Relaxed surfaces of Ge2S (Cmcm)

Miller indices refer to the conventional cell with roughly a = 4.1 Å, b = 18.9 Å, c = 3.6 Å. A slab's termination, or an adsorbate's site, needn't be the most stable one. Unless it was free, the lattice is the bulk crystal's, which may come from another functional.

A (010) slab (8 Ge and 4 S atoms), relaxed in r2SCAN+D4:
12
Lattice="3.618 0 0 0 4.0611 0 0 0 30.3977" pbc="T T F"
S 2.714 0 6.952
Ge 0.905 0 8.333
Ge 0.905 2.031 9.706
Ge 2.714 2.031 11.24
Ge 2.714 0 12.611
S 0.905 0 13.991
S 2.714 2.031 16.407
Ge 0.905 2.031 17.787
Ge 0.905 0 19.158
Ge 2.714 0 20.692
Ge 2.714 2.031 22.064
S 0.905 2.031 23.446

A (221) slab (28 Ge and 14 S atoms), relaxed in r2SCAN+D4 with the first 15 atoms held:
42
Lattice="8.2977 0 0 -0.9938 9.6184 0 0 0 25.8303" pbc="T T F"
Ge 3.77 7.642 10.766
S 6.342 4.771 11.129
S 0.615 2.239 11.555
Ge 2.193 8.987 11.918
Ge 7.335 0.719 12.171
Ge 4.764 5.965 12.253
Ge 0.615 7.316 12.506
S 3.186 4.445 12.869
S 5.758 1.913 13.296
Ge 7.335 8.661 13.659
Ge 4.18 0.393 13.912
Ge 1.609 5.639 13.994
Ge 5.758 6.99 14.247
S 0.031 4.119 14.61
S 2.603 1.587 15.036
Ge 4.986 7.552 6.79
Ge 0.171 2.191 7.116
S 6.277 2.203 7.369
Ge 2.525 8.852 7.446
S 4.21 5.622 7.689
Ge 1.266 0.12 8.256
Ge 6.946 7.938 8.68
Ge 4.98 0.907 8.764
Ge 2.628 6.731 8.808
S 1.111 5.134 9.341
S 3.751 2.456 9.856
Ge 5.49 9.22 10.15
Ge 2.124 1.004 10.415
Ge -0.476 6.346 10.425
Ge 4.072 8.278 15.371
Ge 6.783 5.318 15.699
Ge 0.157 9.587 15.726
Ge 2.377 6.738 16.14
S 5.274 3.791 16.344
S 7.789 1.161 16.725
Ge 5.619 8.915 17.163
Ge 4.019 5.335 17.358
Ge 7.052 6.912 17.575
Ge 0.957 8.082 17.628
S 4.453 8.845 19.073
S 3.835 5.117 19.491
Ge 5.457 6.821 19.596

A (153) slab (40 Ge and 20 S atoms), relaxed in r2SCAN+D4 with the first 22 atoms held:
60
Lattice="10.3243 0 0 -3.6641 12.1696 0 0 0 24.8516" pbc="T T F"
Ge 3.21 3.924 10.418
S 0.513 7.716 10.567
S -2.728 9.311 10.968
Ge 8.564 0.933 11.117
Ge 4.041 10.811 11.268
Ge 4.867 2.391 11.372
Ge 4.008 0.099 11.523
S 1.312 3.891 11.673
S 8.395 5.486 12.073
Ge 5.699 9.277 12.223
Ge 4.839 6.986 12.374
Ge 2.002 10.735 12.478
Ge 1.143 8.443 12.629
S 2.11 0.065 12.778
S 9.194 1.66 13.179
Ge 6.497 5.452 13.328
Ge 5.638 3.16 13.479
Ge 2.801 6.91 13.584
Ge 1.942 4.618 13.735
S -0.755 8.41 13.884
S 6.329 10.005 14.285
Ge 7.296 1.627 14.434
Ge 4.23 6.565 6.264
S 2.239 7.042 7.241
Ge 4.804 3.985 7.27
Ge 6.606 2.095 7.558
Ge 9.377 2.456 7.568
S 6.345 7.466 7.574
Ge 5.671 11.231 7.762
S 2.863 3.294 8.319
Ge 2.077 12.142 8.558
S -0.744 4.414 8.81
Ge 5.908 5.624 8.842
Ge 7.065 9.401 8.791
Ge 3.614 10.181 8.972
S 10.015 0.806 9.317
Ge 2.499 7.86 9.336
S -0.012 11.775 9.342
Ge 6.816 2.256 10.043
Ge 7.782 4.568 10.095
Ge 4.09 6.219 10.267
Ge 2.752 11.502 14.585
Ge 2.724 0.983 14.756
Ge 3.689 3.295 14.809
S 0.49 4.745 15.535
S 6.854 5.945 15.509
Ge 4.343 9.861 15.515
Ge 3.227 7.539 15.879
S 0.926 1.137 16.042
Ge 0.933 12.097 16.009
Ge -0.223 8.319 16.06
Ge 4.764 5.578 16.294
S 7.643 2.257 16.533
Ge 1.171 6.49 17.089
Ge 1.129 3.096 17.283
Ge 3.9 3.457 17.294
S 0.496 10.254 17.278
Ge 5.702 1.566 17.582
S 4.602 10.679 17.611
Ge 2.612 11.156 18.588

A (351) slab (36 Ge and 18 S atoms), relaxed in r2SCAN+D4:
54
Lattice="10.3243 0 0 -3.0049 11.1925 0 0 0 24.6055" pbc="T T F"
Ge 6.083 6.17 7.099
S 2.663 4.15 7.243
S 0.857 1.141 7.502
Ge 4.128 9.971 7.635
S -0.763 4.327 8.059
Ge 5.825 8.305 8.14
Ge 2.948 2.145 8.199
Ge 9.463 2.162 8.279
Ge 3.834 5.732 8.36
S 1.975 7.023 8.47
Ge 7.692 5.378 8.929
Ge 7.782 0.585 9.191
Ge 5.767 1.917 9.204
Ge 2.605 8.969 9.396
S 0.604 10.063 9.688
S -1.551 6.972 10.155
Ge 7.029 8.377 10.252
Ge 6.546 3.831 10.418
Ge 4.544 5.109 10.608
S 2.39 2.1 10.687
Ge 4.314 0.727 10.759
S -2.683 10.265 11.328
Ge 8.701 0.232 11.512
Ge 5.318 7.146 11.562
Ge 3.279 8.357 11.689
Ge 2.87 4.032 11.97
S 0.939 5.201 12.165
S 9.376 2.2 12.44
Ge 7.445 3.369 12.636
Ge 4.032 10.237 12.916
Ge 4.998 0.255 13.044
Ge 1.615 7.169 13.093
S -0.331 8.328 13.277
Ge 6.002 6.674 13.847
S 7.926 5.301 13.919
Ge 5.771 2.292 13.998
Ge 3.769 3.57 14.188
Ge 0.282 10.217 14.353
S 1.542 0.429 14.451
S 6.707 8.53 14.917
Ge 4.705 9.625 15.209
Ge 4.548 5.484 15.402
Ge 2.533 6.816 15.414
Ge 2.624 2.023 15.676
S 8.34 0.378 16.136
Ge 6.482 1.669 16.246
Ge 0.852 5.239 16.326
Ge 7.368 5.256 16.406
S 0.754 3.074 16.546
Ge 1.486 10.288 16.465
Ge 3.183 8.622 16.97
S -0.866 6.26 17.104
S 7.653 3.251 17.363
Ge 4.233 1.231 17.507

A (112) slab (28 Ge and 14 S atoms), relaxed in r2SCAN+D4 with the first 14 atoms held:
42
Lattice="8.8916 0 0 -1.8549 9.4901 0 0 0 25.0505" pbc="T T F"
Ge 2.576 1.268 10.812
Ge 5.167 9.23 10.946
S 5.167 4.084 11.396
Ge 0.721 2.709 11.516
Ge 3.312 7.932 11.889
S -1.133 6.557 12.009
Ge 7.758 1.411 12.458
Ge 1.458 9.373 12.592
S 1.458 4.228 13.042
Ge 5.903 2.853 13.162
Ge -0.397 8.076 13.535
S 4.048 6.701 13.655
Ge 4.048 1.555 14.105
Ge 8.494 0.027 14.238
Ge -1.094 7.776 7.119
Ge 1.992 1.749 7.258
S 0.685 6.345 7.354
Ge 4.31 8.277 7.472
S 3.316 3.423 8.186
Ge -0.284 2.04 8.466
S 6.064 6.811 8.606
Ge 2.029 7.677 8.625
Ge 6.361 0.943 8.888
Ge 0.051 9.273 9.035
S -0.151 3.84 9.811
Ge 4.494 2.478 9.866
Ge 7.112 7.926 10.321
S 2.461 6.418 10.487
S 6.754 4.367 14.564
Ge 2.104 2.858 14.73
S 0.475 6.945 15.239
Ge 4.722 8.307 15.185
Ge 0.273 1.512 16.015
Ge 4.709 0.352 16.163
Ge 7.187 3.108 16.426
S 3.152 3.974 16.445
Ge 0.608 8.745 16.584
S 5.9 7.362 16.865
Ge 4.906 2.508 17.578
S -0.361 4.44 17.697
Ge -1.668 9.036 17.792
Ge 1.419 3.009 17.931

A (131) slab (40 Ge and 20 S atoms), relaxed in r2SCAN+D4 with the first 24 atoms held:
60
Lattice="10.3243 0 0 -0.9383 10.8374 0 0 0 26.3149" pbc="T T F"
Ge 6.107 4.442 10.831
Ge 5.638 9.861 10.831
Ge 4.538 0.055 11.468
Ge 4.069 5.474 11.468
S 8.865 1.951 11.916
S 8.395 7.37 11.916
Ge 2.411 3.808 12.168
Ge 1.942 9.227 12.168
Ge 6.966 2.995 12.614
Ge 6.497 8.414 12.614
S 0.513 4.852 12.866
S 0.044 10.27 12.866
Ge 5.309 1.329 13.314
Ge 4.839 6.748 13.314
Ge 3.27 2.361 13.951
Ge 2.801 7.78 13.951
S 7.597 4.257 14.399
S 7.128 9.676 14.399
Ge 1.612 0.695 14.651
Ge 1.143 6.114 14.651
Ge 5.699 5.301 15.097
Ge 5.229 10.719 15.097
S 10.038 1.739 15.348
S 9.569 7.158 15.348
Ge 9.504 0.749 7.014
S 0.304 2.775 7.116
Ge 8.865 4.028 7.67
Ge 5.068 5.256 7.848
Ge 6.903 7.045 7.884
Ge 4.581 10.53 7.86
S 3.364 0.155 8.083
Ge 7.168 1.615 8.077
S 2.885 5.627 8.09
Ge 5.443 3.083 8.865
Ge 5.14 8.393 8.904
S 9.003 10.653 9.181
S 9.627 5.033 9.578
Ge 3.657 1.648 9.779
Ge 3.228 7.099 9.783
Ge 8.188 0.72 10.145
Ge 7.741 6.13 10.103
S 1.72 2.591 10.404
S 1.275 8.043 10.369
Ge 3.559 9.119 15.755
Ge 3.915 3.636 15.938
Ge 1.873 4.822 16.638
Ge 1.729 10.406 16.634
S 6.686 1.241 16.768
S 6.148 6.547 16.966
Ge 0.43 8.102 17.103
Ge 0.746 2.448 17.26
Ge 4.566 1.647 17.444
Ge 4.164 7.594 17.539
Ge 9.695 5.013 17.848
Ge 2.026 6.557 18.438
S 9.21 9.039 18.427
S 9.311 3.017 18.645
Ge 1.18 0.008 18.786
S 4.796 9.23 19.013
Ge 3.021 10.636 19.172

A (221) slab (28 Ge and 14 S atoms), relaxed in r2SCAN+D4:
42
Lattice="8.2977 0 0 -0.9938 9.6184 0 0 0 26.0015" pbc="T T F"
Ge 2.698 9.092 7.098
S 3.794 5.285 7.516
S 6.233 2.747 7.555
Ge 5.957 4.98 8.149
Ge 0.713 9.297 8.406
Ge 4.914 1.238 8.581
Ge 6.987 7.963 8.633
Ge 2.738 6.874 8.716
S 1.164 5.339 9.315
S 3.66 2.547 9.922
Ge 5.5 9.439 9.907
Ge 2.097 1.061 10.436
Ge -0.386 6.516 10.407
Ge 3.907 7.784 10.664
S 6.273 4.902 10.829
S 0.573 2.279 11.558
Ge 2.207 9 11.853
Ge 7.307 0.736 12.06
Ge 4.716 6.027 12.133
Ge 0.64 7.318 12.463
S 3.189 4.473 12.747
S 5.755 1.885 13.255
Ge 7.311 8.659 13.538
Ge 4.228 0.332 13.868
Ge 1.637 5.623 13.941
Ge 5.743 6.977 14.149
S 0.074 4.079 14.444
S 2.671 1.457 15.172
Ge 4.044 8.193 15.338
Ge 6.847 5.298 15.565
Ge 0.038 9.461 15.595
S 5.284 3.812 16.08
Ge 2.451 6.538 16.094
S 7.78 1.019 16.687
Ge 5.213 9.103 17.285
Ge 4.031 5.121 17.421
Ge 0.964 8.014 17.368
Ge 7.237 6.68 17.596
Ge 2.988 1.378 17.852
S 2.712 3.611 18.446
S 5.15 1.074 18.485
Ge 5.252 6.885 18.903
